Relaxed structures from a DFT study of the aqueous cleavage of the Si-O bond of Si(CH3)2(OH)-OSiH3 (a cluster model of a low-k organosilicate) by HF2⁻; 3 further explicit waters

They can include metastable forms and fragments. Learned potentials proposed many of the starting structures.

The reactants' complex (2 C, 2 F, 17 H, 5 O and 2 Si atoms, charge -1, singlet), relaxed in B3LYP-D4 in a continuum of water:
28
pbc="F F F"
C 2.259 -1.551 0.137
Si 0.443 -1.376 0.452
C -0.434 -2.964 0.822
O 0.158 -0.358 1.728
O -0.228 -0.69 -0.916
Si -1.628 -0.7 -1.793
F 1.67 1.8 1.962
F 1.194 3.149 0.174
O -2.305 1.034 1.485
O 1.449 1.447 -1.947
O -1.461 3.098 -0.218
H 2.438 -2.196 -0.738
H 2.759 -2.004 1.008
H 2.724 -0.571 -0.057
H 0.024 -3.463 1.691
H -0.376 -3.651 -0.038
H -1.497 -2.787 1.05
H 1.45 2.456 1.115
H -2.724 -1.328 -1.02
H -1.985 0.697 -2.13
H -1.41 -1.464 -3.045
H 0.739 0.435 1.833
H -2.028 1.761 0.883
H -1.485 0.516 1.621
H 0.925 0.689 -1.627
H 1.393 2.096 -1.212
H -1.58 2.781 -1.126
H -0.483 3.142 -0.095

The products' complex (2 C, 2 F, 17 H, 5 O and 2 Si atoms, charge -1, singlet), relaxed in B3LYP-D4 in a continuum of water:
28
pbc="F F F"
C -3.076 -1.544 -0.873
Si -1.363 -1.304 -0.226
C -0.623 -2.761 0.639
O -1.342 0.046 0.705
O 2.252 0.632 0.094
Si 3.239 -0.647 -0.237
F 0.713 0.606 2.065
F -0.408 -1.008 -1.53
O 0.009 3.194 1.969
O 1.049 2.184 -1.808
O -1.368 2.589 -0.477
H -3.113 -2.39 -1.579
H -3.428 -0.64 -1.395
H -3.771 -1.757 -0.045
H -1.24 -3.041 1.508
H -0.566 -3.63 -0.037
H 0.394 -2.532 0.996
H -0.531 0.238 1.28
H 2.484 -1.924 -0.308
H 4.298 -0.792 0.797
H 3.871 -0.372 -1.549
H 1.651 0.611 0.917
H -0.508 3.152 1.137
H 0.31 2.261 2.083
H 1.523 1.641 -1.131
H 1.573 2.995 -1.892
H -1.488 1.69 -0.099
H -0.541 2.504 -1.005

An intermediate (2 C, 2 F, 17 H, 5 O and 2 Si atoms, charge -1, singlet), relaxed in B3LYP-D4 in a continuum of water:
28
pbc="F F F"
C -1.116 0.554 2.444
Si -0.567 0.021 0.733
C -0.968 1.083 -0.759
O 0.365 -1.391 0.554
O 1.152 0.954 0.937
Si 1.929 1.625 2.221
F -1.988 -1.005 0.475
F 2.361 1.031 -1.113
O -2.651 -1.925 -1.969
O 1.617 -0.667 -3.189
O 0.078 -2.618 -1.911
H -0.51 0.062 3.223
H -1.005 1.642 2.577
H -2.169 0.296 2.627
H -2.057 1.179 -0.885
H -0.53 2.088 -0.687
H -0.573 0.609 -1.673
H 1.31 -1.224 0.678
H 2.037 0.67 3.354
H 3.299 2.002 1.787
H 1.239 2.847 2.709
H 1.818 0.999 -0.207
H -2.488 -1.541 -1.077
H -0.871 -2.437 -2.087
H 1.856 -0.074 -2.449
H 1.059 -1.365 -2.773
H -2.834 -1.161 -2.537
H 0.208 -2.252 -1.004
